Relaxed surfaces of LiAg2S2TeCs3 (P21/m)

Miller indices refer to the conventional cell with roughly a = 13.7 Å, b = 4.6 Å, c = 9.2 Å, beta = 120.0°. A slab's termination, or an adsorbate's site, needn't be the most stable one. Unless it was free, the lattice is the bulk crystal's, which may come from another functional.

A (001) slab (8 Ag, 12 Cs, 4 Li, 8 S and 4 Te atoms), relaxed in r2SCAN+rVV10:
36
Lattice="4.55 0 0 0 13.5622 0 0 0 30.1882" pbc="T T F"
Cs 3.413 9.905 7.929
Cs 3.413 1.599 7.989
Cs 3.413 5.676 8.214
Te 1.138 12.5 9.093
S 1.138 7.83 9.473
S 1.138 3.575 9.692
Ag 1.138 10.134 10.818
Ag 1.138 1.23 10.863
Li 1.138 5.737 10.94
Ag 3.413 7.974 10.938
Ag 3.413 12.745 10.856
Li 3.413 3.502 10.995
S 3.413 5.696 12.244
S 3.413 1.366 12.367
Te 3.413 10.337 12.565
Cs 1.138 3.531 13.688
Cs 1.138 7.771 13.796
Cs 1.138 12.825 13.811
Cs 3.413 0.993 16.377
Cs 3.413 6.047 16.392
Cs 3.413 10.287 16.5
Te 1.138 3.481 17.623
S 1.138 12.452 17.821
S 1.138 8.122 17.944
Ag 1.138 5.844 19.25
Li 3.413 8.081 19.248
Li 1.138 10.316 19.193
Ag 1.138 1.073 19.332
Ag 3.413 12.588 19.325
Ag 3.413 3.684 19.37
S 3.413 10.243 20.496
S 3.413 5.988 20.715
Te 3.413 1.318 21.095
Cs 1.138 8.142 21.974
Cs 1.138 12.219 22.199
Cs 1.138 3.913 22.259

A (10-2) slab (12 Ag, 18 Cs, 6 Li, 12 S and 6 Te atoms), relaxed in r2SCAN+rVV10 with the first 32 atoms held:
54
Lattice="4.55 0 0 0 23.923 0 0 0 32.8644" pbc="T T F"
Cs 1.138 19.461 12.72
Cs 3.413 12.381 12.769
Ag 3.413 4.744 12.943
Te 1.138 9.595 12.976
S 3.413 2.192 13.384
Ag 1.138 6.766 13.639
Cs 1.138 23.667 14.024
Cs 3.413 16.239 14.262
Ag 3.413 9.217 14.646
S 1.138 13.791 14.901
Te 3.413 6.389 15.309
Ag 1.138 11.239 15.343
Cs 1.138 3.602 15.517
Cs 3.413 20.445 15.565
Li 3.413 13.305 16.107
S 1.138 17.919 16.126
S 3.413 10.83 16.738
Li 1.138 15.444 16.757
Cs 3.413 1.224 17.348
Cs 1.138 8.304 17.299
Ag 3.413 17.51 17.521
Te 1.138 22.36 17.555
S 3.413 14.958 17.963
Ag 1.138 19.532 18.218
Cs 1.138 12.51 18.603
Cs 3.413 5.082 18.84
Ag 3.413 21.983 19.225
S 1.138 2.634 19.48
Ag 1.138 0.082 19.922
Te 3.413 19.154 19.888
Cs 3.413 9.288 20.144
Cs 1.138 16.368 20.096
Cs 3.413 23.192 7.931
Te 1.138 20.123 8.776
Cs 3.413 3.431 9.598
Ag 3.413 20.657 10.176
S 1.138 0.92 10.264
Ag 1.138 22.348 10.592
Cs 3.413 7.633 10.865
Li 3.413 0.452 11.491
S 1.138 5.108 11.507
Li 1.138 2.649 12.17
S 3.413 21.899 12.389
S 1.138 6.85 20.475
Li 3.413 2.177 20.695
Li 1.138 4.374 21.373
S 3.413 23.641 21.358
Cs 1.138 21.116 21.999
Ag 3.413 6.401 22.273
S 3.413 3.906 22.6
Ag 1.138 8.092 22.689
Cs 1.138 1.395 23.266
Te 3.413 8.626 24.089
Cs 1.138 5.557 24.933

A (101) slab (8 Ag, 12 Cs, 4 Li, 8 S and 4 Te atoms), relaxed in r2SCAN+rVV10 with the first 18 atoms held:
36
Lattice="4.55 0 0 0 19.8826 0 0 0 31.531" pbc="T T F"
Li 3.413 13.982 13.514
Cs 3.413 6.377 13.699
S 3.413 16.459 13.715
Te 1.138 9.136 13.815
Cs 1.138 18.952 14.282
Ag 1.138 11.961 14.389
Ag 3.413 10.017 15.283
Cs 3.413 2.436 15.662
S 3.413 12.628 15.681
S 1.138 4.938 15.85
Cs 1.138 15.131 15.869
Ag 1.138 7.549 16.248
Ag 3.413 5.606 17.142
Cs 3.413 18.498 17.249
Te 3.413 8.43 17.717
S 1.138 1.108 17.816
Cs 1.138 11.19 17.832
Li 1.138 3.584 18.017
Cs 3.413 19.109 8.409
Cs 3.413 14.695 9.963
S 1.138 17.228 10.057
Ag 1.138 19.583 11.051
Cs 3.413 10.966 11.647
Ag 3.413 17.943 11.686
Te 3.413 1.033 11.783
S 1.138 13.532 12.249
Li 1.138 15.934 12.432
Li 3.413 1.632 19.099
S 3.413 4.034 19.282
Te 1.138 16.534 19.748
Ag 1.138 19.506 19.845
Cs 1.138 6.601 19.884
Ag 3.413 17.866 20.48
S 3.413 0.339 21.474
Cs 1.138 2.872 21.568
Cs 1.138 18.341 23.122

A (100) slab (4 Ag, 6 Cs, 2 Li, 4 S and 2 Te atoms), relaxed in r2SCAN+rVV10:
18
Lattice="4.55 0 0 0 9.2979 0 0 0 28.6379" pbc="T T F"
Cs 3.413 2.868 8.28
Te 3.413 6.642 9.665
Ag 1.138 5.152 9.938
S 1.138 2.766 10.775
Ag 3.413 4.267 11.516
Cs 3.413 0.572 11.872
Cs 1.138 6.697 12.863
Li 1.138 3.08 13.36
S 3.413 4.294 14.054
S 1.138 0.864 14.583
Li 3.413 2.079 15.278
Cs 3.413 7.76 15.775
Cs 1.138 4.587 16.766
Ag 1.138 0.892 17.122
S 3.413 2.393 17.862
Ag 3.413 0.007 18.7
Te 1.138 7.815 18.973
Cs 1.138 2.291 20.358

A (001) slab (12 Ag, 18 Cs, 6 Li, 12 S and 6 Te atoms), relaxed in r2SCAN+rVV10 with the first 18 atoms held:
54
Lattice="4.55 0 0 0 13.5622 0 0 0 38.2651" pbc="T T F"
Cs 3.413 1.071 16.267
Cs 3.413 6.099 16.357
Cs 3.413 10.235 16.46
Te 1.138 3.546 17.493
S 1.138 12.445 17.648
S 1.138 8.146 17.889
Ag 1.138 1.107 19.073
Li 1.138 10.328 19.078
Ag 3.413 12.531 19.099
Ag 3.413 3.755 19.193
Ag 1.138 5.893 19.166
Li 3.413 8.096 19.187
S 3.413 10.278 20.376
S 3.413 5.979 20.617
Te 3.413 1.316 20.772
Cs 1.138 8.189 21.805
Cs 1.138 12.325 21.908
Cs 1.138 3.791 21.998
Cs 3.413 9.892 7.84
Cs 3.413 1.568 7.905
Cs 3.413 5.66 8.122
Te 1.138 12.478 9.02
S 1.138 7.817 9.381
S 1.138 3.553 9.598
Ag 1.138 10.111 10.746
Ag 1.138 1.211 10.783
Li 1.138 5.721 10.836
Ag 3.413 7.963 10.846
Ag 3.413 12.721 10.784
Li 3.413 3.479 10.898
S 3.413 5.68 12.136
S 3.413 1.349 12.285
Te 3.413 10.313 12.494
Cs 1.138 3.53 13.578
Cs 1.138 7.736 13.696
Cs 1.138 12.805 13.743
Cs 3.413 5.619 24.522
Cs 3.413 10.688 24.569
Cs 3.413 1.332 24.687
Te 1.138 8.111 25.771
S 1.138 3.512 25.981
S 1.138 12.744 26.129
Li 1.138 1.383 27.368
Ag 1.138 10.461 27.419
Li 3.413 12.703 27.429
Ag 3.413 3.651 27.482
Ag 1.138 5.703 27.481
Ag 3.413 8.313 27.519
S 3.413 1.309 28.667
S 3.413 10.607 28.884
Te 3.413 5.946 29.245
Cs 1.138 12.764 30.143
Cs 1.138 3.294 30.36
Cs 1.138 8.532 30.425
